Relaxed structures from a DFT study of these cases:
- the reaction O-H* + Ru(PhEt)(Et-chd) → O-Ru(PhEt)(Et-chd·H)* (Ru(PhEt)(Et-chd) = (1-ethyl-1,4-cyclohexadiene)(ethylbenzene)ruthenium) at a full inhibitor layer of bis(dimethylamino)dimethylsilane (bound by SiMe2(NMe2)2 + H* → SiC4H12N* + C2H7N; 2.1 per nm²), less one molecule per cell, on amorphous SiO2 with 4.1 OH per nm²
- the reaction Ru(PhEt)(Et-chd) → Ru(PhEt)* + Et-chd (Ru(PhEt)(Et-chd) = (1-ethyl-1,4-cyclohexadiene)(ethylbenzene)ruthenium) at a full inhibitor layer of bis(dimethylamino)dimethylsilane (bound by SiMe2(NMe2)2 + H* → SiC4H12N* + C2H7N; 2.1 per nm²), less one molecule per cell, on amorphous SiO2 with 4.1 OH per nm²
- (1-ethyl-1,4-cyclohexadiene)(ethylbenzene)ruthenium adsorbed on a full inhibitor layer of bis(dimethylamino)dimethylsilane (bound by SiMe2(NMe2)2 + H* → SiC4H12N* + C2H7N; 2.1 per nm²), less one molecule per cell, on amorphous SiO2 with 4.1 OH per nm²
- the reaction [C4H12NSi]* + Ru(PhEt)(Et-chd) → [C4H12NSi]Ru(PhEt)* + Et-chd (Ru(PhEt)(Et-chd) = (1-ethyl-1,4-cyclohexadiene)(ethylbenzene)ruthenium) at a full inhibitor layer of bis(dimethylamino)dimethylsilane (bound by SiMe2(NMe2)2 + H* → SiC4H12N* + C2H7N; 2.1 per nm²), less one molecule per cell, on amorphous SiO2 with 4.1 OH per nm²
- the reaction [C4H12NSi]* + Ru(PhEt)(Et-chd) → [C4H12NSi]Ru(PhEt)* + Et-chd (Ru(PhEt)(Et-chd) = (1-ethyl-1,4-cyclohexadiene)(ethylbenzene)ruthenium) at a full inhibitor layer of bis(dimethylamino)dimethylsilane (bound by SiMe2(NMe2)2 + H* → SiC4H12N* + C2H7N; 2.1 per nm²) on amorphous SiO2 with 4.1 OH per nm²
- (1-ethyl-1,4-cyclohexadiene)(ethylbenzene)ruthenium adsorbed on a full inhibitor layer of bis(dimethylamino)dimethylsilane (bound by SiMe2(NMe2)2 + H* → SiC4H12N* + C2H7N; 2.1 per nm²) on amorphous SiO2 with 4.1 OH per nm²
- the reaction Ru(PhEt)(Et-chd) → Ru(PhEt)* + Et-chd (Ru(PhEt)(Et-chd) = (1-ethyl-1,4-cyclohexadiene)(ethylbenzene)ruthenium) at a full inhibitor layer of bis(dimethylamino)dimethylsilane (bound by SiMe2(NMe2)2 + H* → SiC4H12N* + C2H7N; 2.1 per nm²) on amorphous SiO2 with 4.1 OH per nm²
- the reaction O-H* + Ru(PhEt)(Et-chd) → O-Ru(PhEt)(Et-chd·H)* (Ru(PhEt)(Et-chd) = (1-ethyl-1,4-cyclohexadiene)(ethylbenzene)ruthenium) at a full inhibitor layer of bis(dimethylamino)dimethylsilane (bound by SiMe2(NMe2)2 + H* → SiC4H12N* + C2H7N; 2.1 per nm²) on amorphous SiO2 with 4.1 OH per nm²

They can include metastable forms and reference structures, such as a clean host or a free molecule. Learned potentials proposed many of the starting structures, and made any amorphous part.

A slab (C24H56N2O60RuSi31), relaxed in r2SCAN+rVV10 with the first 34 atoms held:
174
Lattice="12.0481 0 0 -0.1842 12.0409 0 0 0 30" pbc="T T F"
H 6.495 8.504 6
H 1.397 2.37 6.221
H 5.891 4.253 6.189
H 11.44 11.547 6.236
O 0.269 11.591 6.618
O 0.771 2.226 6.933
O 8.161 3.645 7.092
H 10.633 4.226 7.212
Si 6.606 3.958 7.436
Si 6.571 8.685 7.449
Si 0.771 0.764 7.654
O 7.192 10.182 7.744
H 2.94 4.14 7.884
Si 9.444 3.98 8.027
O 5.941 2.668 8.148
O 7.549 7.546 8.092
O 5.076 8.57 8.086
O 2.237 0.405 8.21
O 6.488 5.182 8.481
O 9.145 0.083 8.704
O 11.695 0.874 8.784
O 9.067 5.368 8.81
O 3.884 10.753 8.875
O 9.703 2.679 8.951
Si 7.654 6.183 8.968
Si 7.948 10.878 9.001
Si 3.326 0.06 9.346
Si 10.2 1.178 9.301
Si 4.285 9.267 9.312
O 8.806 9.659 9.647
O 2.968 8.441 9.835
O 6.863 11.426 10.101
O 5.329 9.28 10.562
O 2.308 11.819 10.685
Si 3.01 4.298 9.328
O 3.007 5.894 9.462
O 4.47 1.165 9.66
Si 5.358 2.519 9.658
O 4.377 3.748 9.989
O 1.798 3.598 10.146
O 7.321 6.464 10.517
Si 2.836 7.022 10.573
O 6.552 2.644 10.753
O 10.338 1.09 10.908
Si 9.16 9.507 11.24
O 1.385 6.784 11.269
O 11.745 3.241 11.551
O 4.119 7.032 11.582
O 10.603 10.108 11.568
Si 1.311 3.304 11.665
Si 7.068 11.524 11.704
O 9.057 3.181 11.776
O 9.008 7.987 11.755
Si 10.459 2.342 11.939
Si 4.986 8.383 11.91
O 7.948 0.886 12.024
Si 7.606 2.461 11.968
Si 7.688 7.063 11.962
Si 1.998 0.303 12.127
O 8.09 10.351 12.121
O 2.019 1.939 12.214
O 0.278 11.93 12.324
O 6.411 7.918 12.52
O 1.688 4.576 12.636
Si 1.127 6.105 12.728
O 5.801 11.411 12.703
Si 11.385 10.734 12.842
O 4.037 9.255 12.871
O 8.009 5.89 13.008
O 2.705 11.573 13.241
O 11.662 6.08 13.341
O 0.299 9.5 13.287
O 7.019 2.839 13.428
O 10.715 1.914 13.468
H 4.928 5.545 13.521
O 1.859 7.182 13.711
Si 3.371 10.267 13.942
O 10.388 11.37 13.969
H 10.015 3.841 14.315
Si 1.108 8.526 14.289
H 7.909 10.45 14.331
H 4.871 4.028 14.408
Si 5.89 11.408 14.357
C 4.687 5.1 14.489
Si 8.532 5.606 14.514
Si 10.272 0.844 14.639
O 8.654 1.082 14.738
O 9.189 4.135 14.712
H 3.618 5.253 14.655
Si 7.305 1.977 14.801
O 6.122 0.871 14.91
Si 11.263 6.54 14.879
O 9.66 6.723 14.884
O 2.334 9.404 14.852
O 7.11 10.476 14.869
O 4.523 10.779 14.935
H 0.921 0.017 15.107
H 5.926 8.23 15.082
O -0.046 7.946 15.272
O 7.315 5.633 15.562
Si 5.672 5.891 15.84
O 11.781 5.441 15.936
C 5.456 7.726 15.927
H 4.393 7.982 15.931
O 10.985 1.14 16.008
H 1.959 11.167 16.002
O 7.118 2.863 16.133
H 7.373 3.795 16.098
H 9.298 9.611 16.086
C 1.066 11.778 16.104
H 11.534 10.231 16.247
H 1.246 1.878 16.417
H 4.043 3.639 16.582
H 8.572 8.089 16.598
H 8.059 0.096 16.837
H 5.895 8.154 16.831
C 1.617 0.983 16.916
H 2.465 6.387 16.941
C 9.098 8.976 16.949
C 0.036 10.944 16.855
H 2.706 1.089 17.013
N 5.259 5.177 17.341
H 9.573 5.05 17.38
H 1.509 7.786 17.446
H 10.056 8.658 17.363
C 4.509 3.95 17.517
Si 0.204 5.654 17.515
H 7.261 9.902 17.543
H 8.781 2.327 17.625
C 8.66 0.17 17.733
H 1.504 3.584 17.736
C 1.709 6.735 17.653
Ru 10.987 0.253 17.932
H 5.149 3.126 17.858
H 11.831 3.26 17.898
H 1.749 10.035 17.922
C 8.248 9.716 17.973
C 0.72 10.403 18.087
C 9.056 1.459 18.209
C 0.574 3.97 18.154
H 8.807 6.395 18.229
C 0.991 0.861 18.272
H 3.715 4.098 18.262
C 9.633 5.677 18.273
N 10.91 6.363 18.334
H 6.394 6.574 18.425
C 8.821 11.034 18.401
C 5.853 5.638 18.577
H 2.161 6.658 18.646
H 0.149 9.602 18.567
H 1.094 1.712 18.938
H 8.106 9.091 18.861
C 0.641 11.655 18.923
H 6.563 4.903 18.987
H 0.681 3.993 19.243
H 9.466 5.034 19.153
H 5.085 5.815 19.342
C 9.767 1.591 19.396
C 9.75 11.157 19.465
C 11.067 7.113 19.559
H -0.007 7.603 19.592
H 10.296 7.892 19.634
H 10.025 2.563 19.794
C 10.286 0.408 19.973
H 10.113 10.268 19.969
H 2.466 10.048 20.234
H 3.029 11.719 20.187
C 0.875 11.528 20.403
H 10.973 6.479 20.456
C 2.307 11.043 20.651
H 10.917 0.479 20.845
H 0.923 0.453 20.898
H 0.178 10.816 20.861
H 2.519 10.999 21.721

A slab (C8H34N2O60Si31), relaxed in r2SCAN+rVV10 with the first 34 atoms held:
135
Lattice="12.0481 0 0 -0.1842 12.0409 0 0 0 27.5" pbc="T T F"
H 6.495 8.504 6
H 1.397 2.37 6.221
H 5.891 4.253 6.189
H 11.44 11.547 6.235
O 0.269 11.591 6.618
O 0.771 2.226 6.933
O 8.161 3.645 7.092
H 10.633 4.226 7.212
Si 6.606 3.958 7.436
Si 6.571 8.685 7.449
Si 0.771 0.764 7.654
O 7.192 10.182 7.743
H 2.94 4.14 7.884
Si 9.444 3.98 8.027
O 5.941 2.668 8.148
O 7.549 7.546 8.092
O 5.076 8.57 8.086
O 2.237 0.405 8.21
O 6.488 5.182 8.481
O 9.145 0.083 8.704
O 11.695 0.874 8.784
O 9.067 5.368 8.81
O 3.884 10.753 8.875
O 9.703 2.679 8.951
Si 7.654 6.183 8.968
Si 7.948 10.878 9
Si 3.326 0.06 9.347
Si 10.2 1.178 9.301
Si 4.285 9.267 9.312
O 8.806 9.659 9.647
O 2.968 8.441 9.835
O 6.863 11.426 10.101
O 5.329 9.28 10.562
O 2.308 11.819 10.685
Si 3.018 4.295 9.33
O 3.01 5.889 9.472
O 4.473 1.164 9.662
Si 5.365 2.515 9.663
O 4.388 3.748 9.991
O 1.811 3.581 10.144
O 7.318 6.455 10.525
Si 2.847 7.024 10.578
O 6.557 2.634 10.772
O 10.342 1.075 10.899
Si 9.186 9.486 11.224
O 1.401 6.801 11.282
O 11.742 3.254 11.54
O 10.658 10.032 11.522
O 4.13 7.036 11.585
Si 1.312 3.306 11.663
O 9.007 7.973 11.736
Si 7.086 11.493 11.707
O 9.069 3.159 11.838
Si 10.489 2.317 11.924
Si 4.967 8.404 11.92
O 7.963 0.861 12.022
Si 7.601 2.424 11.992
Si 7.666 7.09 11.965
Si 2.004 0.28 12.141
O 8.143 10.351 12.109
O 1.97 1.917 12.217
O 0.316 11.814 12.357
O 6.403 7.964 12.518
O 1.703 4.579 12.622
Si 1.165 6.121 12.742
O 5.838 11.365 12.725
Si 11.412 10.611 12.831
O 3.992 9.257 12.877
O 7.968 5.972 13.07
O 11.704 6.118 13.346
O 2.738 11.604 13.268
O 10.769 1.802 13.409
O 0.24 9.354 13.352
O 7.063 2.787 13.472
H 9.306 3.863 13.57
O 1.933 7.172 13.732
H 5.008 5.642 13.8
O 10.368 11.247 13.915
Si 3.365 10.276 13.973
Si 1.137 8.466 14.37
H 7.983 10.418 14.418
Si 5.936 11.343 14.385
Si 10.297 0.719 14.526
O 9.311 4.215 14.471
Si 8.573 5.662 14.542
H 4.808 4.13 14.68
O 8.725 1.027 14.758
Si 7.363 1.91 14.845
C 4.735 5.216 14.769
O 6.184 0.81 14.938
H 0.984 2.636 14.879
H 3.693 5.487 14.95
Si 11.308 6.448 14.919
O 2.282 9.479 14.893
O 7.14 10.392 14.882
O 4.553 10.736 14.946
O 9.718 6.743 14.966
H 2.362 3.708 15.147
H 6.01 8.23 15.299
O 0.084 7.786 15.402
C 1.596 3.114 15.647
O 7.433 5.601 15.667
O 11.156 0.855 15.864
O 11.712 5.222 15.857
H 7.482 3.756 16.101
Si 5.833 5.91 16.091
H 2.102 2.319 16.2
O 7.264 2.816 16.162
C 5.68 7.746 16.219
H 11.169 1.73 16.355
H 4.641 8.034 16.397
Si 0.517 4.143 16.744
H 4.15 3.719 16.945
H 6.284 8.167 17.025
H 9.706 4.259 17.099
N 11.389 3.055 17.466
N 5.559 5.135 17.589
H 2.233 5.715 17.587
C 4.812 3.91 17.789
H 5.472 3.042 17.903
C 10.094 3.601 17.874
H 9.376 2.788 18.014
C 1.443 5.105 18.035
H 0.859 1.79 18.213
C 11.939 2.192 18.517
H 6.985 6.361 18.533
H 0.765 5.779 18.564
H 11.271 1.344 18.685
H 4.193 3.992 18.691
C 6.42 5.445 18.715
H 10.162 4.165 18.814
H 1.915 4.454 18.773
H 7.142 4.637 18.903
H 0.015 2.728 19.467
H 5.834 5.587 19.63

A slab (C24H56N2O60RuSi31), relaxed in r2SCAN+rVV10 with the first 34 atoms held:
174
Lattice="12.0481 0 0 -0.1842 12.0409 0 0 0 30" pbc="T T F"
H 6.495 8.504 6
H 1.397 2.37 6.221
H 5.891 4.253 6.189
H 11.44 11.547 6.235
O 0.269 11.591 6.618
O 0.771 2.226 6.933
O 8.161 3.645 7.092
H 10.633 4.226 7.212
Si 6.606 3.958 7.436
Si 6.571 8.685 7.449
Si 0.771 0.764 7.654
O 7.192 10.182 7.744
H 2.94 4.14 7.884
Si 9.444 3.98 8.027
O 5.941 2.668 8.148
O 7.549 7.546 8.092
O 5.076 8.57 8.086
O 2.237 0.405 8.21
O 6.488 5.182 8.481
O 9.145 0.083 8.704
O 11.695 0.874 8.784
O 9.067 5.368 8.81
O 3.884 10.753 8.875
O 9.703 2.679 8.951
Si 7.654 6.183 8.968
Si 7.948 10.878 9.001
Si 3.326 0.06 9.346
Si 10.2 1.178 9.301
Si 4.285 9.267 9.312
O 8.806 9.659 9.647
O 2.968 8.441 9.835
O 6.863 11.426 10.101
O 5.329 9.28 10.562
O 2.308 11.819 10.685
Si 3.019 4.298 9.336
O 2.978 5.89 9.506
O 4.469 1.17 9.665
Si 5.367 2.519 9.664
O 4.398 3.76 9.986
O 1.827 3.563 10.153
O 7.305 6.469 10.513
Si 2.83 7.035 10.607
O 6.561 2.635 10.773
O 10.345 1.073 10.899
Si 9.194 9.486 11.224
O 1.395 6.813 11.342
O 11.754 3.251 11.529
O 10.661 10.045 11.531
O 4.12 7.052 11.606
Si 1.322 3.302 11.672
O 9.011 7.969 11.732
Si 7.09 11.487 11.705
O 9.078 3.159 11.828
Si 10.497 2.321 11.918
Si 4.967 8.416 11.923
O 7.958 0.858 12.024
Si 7.611 2.425 11.989
Si 7.656 7.1 11.951
Si 2.03 0.282 12.149
O 8.158 10.357 12.106
O 1.988 1.919 12.237
O 0.344 11.814 12.377
O 6.411 7.993 12.504
O 1.702 4.572 12.638
O 5.843 11.329 12.719
Si 1.163 6.109 12.8
Si 11.427 10.617 12.837
O 4 9.281 12.881
O 7.907 5.948 13.033
O 0.26 9.351 13.327
O 2.784 11.622 13.278
O 10.79 1.815 13.403
O 7.091 2.79 13.472
O 11.72 6.073 13.451
H 9.331 3.912 13.591
H 5.369 4.949 13.679
O 1.934 7.163 13.786
O 10.412 11.263 13.946
Si 3.383 10.282 13.994
Si 1.136 8.478 14.375
H 8.033 10.385 14.399
Si 5.991 11.307 14.373
Si 10.329 0.747 14.538
O 9.307 4.281 14.484
H 3.853 5.255 14.499
Si 8.531 5.711 14.51
C 4.859 4.86 14.643
H 5.153 7.844 14.652
O 8.754 1.039 14.754
Si 7.379 1.897 14.837
O 9.627 6.878 14.826
O 7.179 10.335 14.839
O 6.213 0.784 14.885
H 4.782 3.799 14.886
O 2.284 9.49 14.888
Si 11.208 6.544 14.957
O 4.603 10.707 14.979
H 3.561 1.577 15.286
H 1.452 3.314 15.259
O 0.041 7.858 15.402
H 1.634 0.031 15.553
H 2.158 4.898 15.599
O 7.408 5.637 15.655
C 5.297 7.628 15.709
O 11.185 0.924 15.873
Si 5.771 5.859 15.929
O 7.229 2.81 16.147
H 7.488 3.738 16.068
C 1.737 4.001 16.06
O 11.38 5.427 16.081
H 6.038 8.325 16.104
H 4.355 7.85 16.22
C 3.319 1.2 16.274
H 11.224 1.809 16.35
C 2.238 0.291 16.411
H 2.529 3.538 16.644
H 9.024 10.299 16.659
H 0.235 10.554 16.779
H 8.651 7.82 16.99
H 9.521 4.073 17.141
Si 0.279 4.514 17.057
H 4.872 2.361 17.256
Ru 3.974 11.419 17.27
C 4.066 1.647 17.382
H 3.524 5.892 17.43
H 8.846 0.637 17.532
N 11.354 3.127 17.518
N 5.547 5.337 17.548
H 3.834 9.848 17.573
C 1.82 11.674 17.637
H 1.818 8.843 17.713
C 8.606 10.478 17.666
C 0.694 10.684 17.763
C 8.011 11.842 17.766
C 9.981 3.461 17.914
H 9.387 2.552 18.029
H 7.527 4.848 18.031
H 7.314 7.293 18.004
C 8.158 7.986 17.956
C 7.635 9.389 18.01
C 4.238 5.483 18.148
C 6.933 0.028 18.154
H 6.609 1.06 18.249
H 0.994 2.114 18.288
H 1.25 6.438 18.255
C 1.072 9.329 18.345
C 6.365 9.655 18.35
H 9.49 10.417 18.323
H 0.19 8.689 18.408
C 5.769 11.001 18.445
H -0.083 11.142 18.388
H 3.841 4.516 18.491
C 6.529 4.805 18.464
C 0.729 5.524 18.55
C 3.835 0.994 18.62
H 11.49 1.345 18.634
C 12.001 2.309 18.555
H 5.714 8.817 18.593
H 6.319 3.759 18.73
C 2.638 12.038 18.764
H 9.948 4.007 18.868
H 4.264 6.162 19.012
H 9.504 6.616 18.973
H 11.885 5.826 19.105
C 9.145 7.644 19.075
H 10.016 8.301 19.062
H 1.382 4.974 19.231
H 1.501 9.418 19.345
H 6.55 5.392 19.393
H 5.322 11.13 19.439
H 4.469 1.221 19.472
H 11.971 2.794 19.539
H 2.495 11.555 19.723
H 8.668 7.742 20.053

A slab (C16H44N2O60RuSi31), relaxed in r2SCAN+rVV10 with the first 34 atoms held:
154
Lattice="12.0481 0 0 -0.1842 12.0409 0 0 0 30" pbc="T T F"
H 6.495 8.504 6
H 1.397 2.37 6.221
H 5.891 4.253 6.189
H 11.44 11.547 6.235
O 0.269 11.591 6.618
O 0.771 2.226 6.933
O 8.161 3.645 7.092
H 10.633 4.226 7.212
Si 6.606 3.958 7.436
Si 6.571 8.685 7.449
Si 0.771 0.764 7.654
O 7.192 10.182 7.744
H 2.94 4.14 7.884
Si 9.444 3.98 8.027
O 5.941 2.668 8.148
O 7.549 7.546 8.092
O 5.076 8.57 8.086
O 2.237 0.405 8.21
O 6.488 5.182 8.481
O 9.145 0.083 8.704
O 11.695 0.874 8.784
O 9.067 5.368 8.81
O 3.884 10.753 8.875
O 9.703 2.679 8.951
Si 7.654 6.183 8.968
Si 7.948 10.878 9.001
Si 3.326 0.06 9.346
Si 10.2 1.178 9.301
Si 4.285 9.267 9.312
O 8.806 9.659 9.647
O 2.968 8.441 9.835
O 6.863 11.426 10.101
O 5.329 9.28 10.562
O 2.308 11.819 10.685
Si 3.018 4.295 9.331
O 3.011 5.891 9.458
O 4.472 1.164 9.661
Si 5.365 2.514 9.662
O 4.389 3.748 9.991
O 1.813 3.59 10.155
O 7.326 6.46 10.525
Si 2.85 7.019 10.572
O 6.561 2.625 10.764
O 10.337 1.078 10.901
Si 9.198 9.491 11.22
O 1.408 6.789 11.281
O 11.742 3.251 11.541
O 10.657 10.069 11.521
O 4.143 7.021 11.569
Si 1.312 3.309 11.673
O 9.02 7.979 11.739
Si 7.074 11.488 11.708
O 9.058 3.153 11.847
Si 10.485 2.32 11.929
Si 4.971 8.391 11.908
O 7.946 0.854 12.043
Si 7.589 2.42 11.998
Si 7.677 7.094 11.966
O 8.142 10.347 12.1
Si 2.028 0.284 12.151
O 1.979 1.92 12.221
O 0.351 11.803 12.403
O 6.41 7.972 12.514
O 1.699 4.579 12.639
Si 1.165 6.124 12.748
O 5.837 11.323 12.732
O 3.972 9.235 12.849
Si 11.399 10.629 12.851
O 7.97 5.98 13.075
O 11.704 6.125 13.35
O 2.807 11.627 13.263
O 10.768 1.812 13.414
O 0.18 9.343 13.371
O 7.022 2.794 13.463
H 9.293 3.856 13.589
O 1.926 7.195 13.722
Si 3.374 10.261 13.945
O 10.347 11.281 13.916
H 4.855 5.9 14.024
H 7.959 10.294 14.068
Si 1.118 8.477 14.37
Si 6.007 11.307 14.397
Si 10.272 0.748 14.544
O 9.283 4.211 14.488
Si 8.569 5.668 14.55
O 8.719 1.123 14.797
Si 7.312 1.932 14.849
O 7.321 10.459 14.775
O 6.174 0.783 14.92
Si 11.309 6.453 14.925
O 2.255 9.519 14.853
O 4.612 10.634 14.923
H 4.687 4.423 14.965
C 4.663 5.513 15.029
O 9.719 6.748 14.962
H 1.116 2.573 15.104
H 6.272 8.324 15.152
H 2.375 3.791 15.349
H 3.656 5.83 15.309
O 0.091 7.783 15.418
O 7.429 5.61 15.675
O 11.143 0.878 15.878
C 1.645 3.159 15.859
O 11.708 5.219 15.852
O 7.108 2.847 16.15
H 7.354 3.783 16.093
Si 5.932 6.167 16.211
C 6.053 8.013 16.175
H 11.123 1.749 16.376
H 2.198 2.461 16.493
H 4.912 8.308 16.467
H 2.383 0 16.828
Si 0.452 4.183 16.839
H 6.875 8.359 16.803
H 9.624 4.326 17.022
Ru 4.988 9.972 17.079
H 4.667 0.798 17.246
H 4.237 4.104 17.272
H 1.3 9.708 17.399
N 11.273 3.11 17.495
H 0.116 11.019 17.52
H 2.033 5.856 17.736
C 9.966 3.68 17.826
N 5.676 5.549 17.78
C 2.156 11.64 17.848
C 1.036 10.616 17.945
C 4.665 11.957 17.855
H 6.993 0.316 18.031
H 9.232 2.879 17.95
C 4.917 4.351 18.087
C 1.282 5.186 18.165
C 3.53 11.153 18.222
H 5.567 3.482 18.256
C 5.999 11.671 18.252
H 0.686 1.861 18.357
H 2.108 0.456 18.494
C 11.75 2.264 18.593
H 7.105 6.844 18.62
H 11.073 1.417 18.735
H 0.555 5.806 18.696
H 9.997 4.262 18.758
C 6.22 10.412 18.838
H 1.787 4.554 18.898
C 6.566 5.926 18.862
C 3.762 9.956 18.933
H 4.317 4.508 18.991
H 0.837 10.337 18.982
H 7.307 5.141 19.073
H 7.228 10.08 19.064
H 2.944 9.319 19.245
C 5.111 9.557 19.157
H 11.815 2.815 19.541
H 5.31 8.585 19.594
H 6 6.103 19.785

A slab (C8H34N2O60Si31), relaxed in r2SCAN+rVV10 with the first 34 atoms held:
135
Lattice="12.0481 0 0 -0.1842 12.0409 0 0 0 27.5" pbc="T T F"
H 6.495 8.504 6
H 1.397 2.37 6.221
H 5.891 4.253 6.189
H 11.44 11.547 6.235
O 0.269 11.591 6.618
O 0.771 2.226 6.933
O 8.161 3.645 7.092
H 10.633 4.226 7.212
Si 6.606 3.958 7.436
Si 6.571 8.685 7.449
Si 0.771 0.764 7.654
O 7.192 10.182 7.743
H 2.94 4.14 7.884
Si 9.444 3.98 8.027
O 5.941 2.668 8.148
O 7.549 7.546 8.092
O 5.076 8.57 8.086
O 2.237 0.405 8.21
O 6.488 5.182 8.481
O 9.145 0.083 8.704
O 11.695 0.874 8.784
O 9.067 5.368 8.81
O 3.884 10.753 8.875
O 9.703 2.679 8.951
Si 7.654 6.183 8.968
Si 7.948 10.878 9
Si 3.326 0.06 9.347
Si 10.2 1.178 9.301
Si 4.285 9.267 9.312
O 8.806 9.659 9.647
O 2.968 8.441 9.835
O 6.863 11.426 10.101
O 5.329 9.28 10.562
O 2.308 11.819 10.685
Si 3.022 4.295 9.33
O 3.017 5.89 9.471
O 4.473 1.163 9.661
Si 5.367 2.512 9.663
O 4.392 3.746 9.991
O 1.814 3.583 10.145
O 7.315 6.456 10.523
Si 2.85 7.024 10.577
O 6.557 2.618 10.775
O 10.341 1.078 10.899
Si 9.188 9.484 11.222
O 1.403 6.797 11.278
O 11.738 3.261 11.529
O 10.657 10.035 11.523
O 4.13 7.036 11.588
Si 1.308 3.308 11.661
O 9.01 7.969 11.732
Si 7.089 11.489 11.708
O 9.06 3.161 11.834
Si 10.484 2.326 11.917
Si 4.968 8.403 11.92
O 7.971 0.852 12.036
Si 7.599 2.415 11.998
Si 7.665 7.091 11.962
Si 2.003 0.281 12.141
O 8.142 10.343 12.109
O 1.962 1.919 12.218
O 0.317 11.812 12.363
O 6.406 7.97 12.515
O 1.7 4.578 12.624
Si 1.167 6.123 12.74
O 5.844 11.357 12.729
Si 11.403 10.617 12.836
O 3.989 9.262 12.87
O 7.972 5.973 13.064
O 11.708 6.121 13.346
O 2.745 11.611 13.267
O 10.764 1.819 13.403
O 0.222 9.357 13.365
O 7.06 2.774 13.477
H 9.302 3.865 13.578
O 1.934 7.178 13.726
O 10.349 11.264 13.906
Si 3.367 10.28 13.969
Si 1.138 8.471 14.368
H 7.964 10.344 14.381
Si 5.947 11.321 14.388
Si 10.313 0.739 14.531
O 9.297 4.222 14.476
Si 8.581 5.676 14.534
O 8.754 1.077 14.823
Si 7.361 1.921 14.865
Si 11.312 6.458 14.915
O 9.724 6.766 14.946
O 2.279 9.488 14.887
O 7.136 10.34 14.874
O 4.558 10.725 14.948
O 6.222 0.778 14.955
H 1.493 2.833 15.064
H 4.582 6.421 15.203
H 5.439 7.962 15.153
H 2.536 4.232 15.332
O 0.097 7.784 15.41
O 7.44 5.635 15.659
O 11.235 0.852 15.827
C 1.918 3.483 15.834
C 5.071 7.179 15.821
O 11.689 5.225 15.858
H 7.293 3.818 16.043
O 7.194 2.859 16.155
H 11.331 1.733 16.302
H 2.583 2.876 16.451
H 4.322 7.632 16.474
H 7.857 8.549 16.66
Si 0.57 4.282 16.82
Si 6.517 6.504 16.765
H 9.751 4.019 17.033
H 4.123 5.038 17.16
N 11.559 3.018 17.423
C 7.618 7.83 17.446
H 5.046 3.582 17.579
C 10.199 3.401 17.809
H 1.82 6.165 17.816
H 8.562 7.437 17.83
H 9.58 2.506 17.917
C 4.815 4.612 17.886
N 6.011 5.426 17.989
H 1.132 1.881 18.156
C 1.203 5.35 18.204
H 7.121 8.374 18.252
C 0.122 2.169 18.452
H 11.587 1.253 18.566
H 7.26 3.889 18.744
H 0.371 5.802 18.749
H 10.177 3.947 18.763
H 4.301 4.571 18.854
H 1.808 4.787 18.917
C 6.94 4.913 18.979
H 7.827 5.544 19.039
H 0.171 2.672 19.427
H 6.474 4.898 19.973
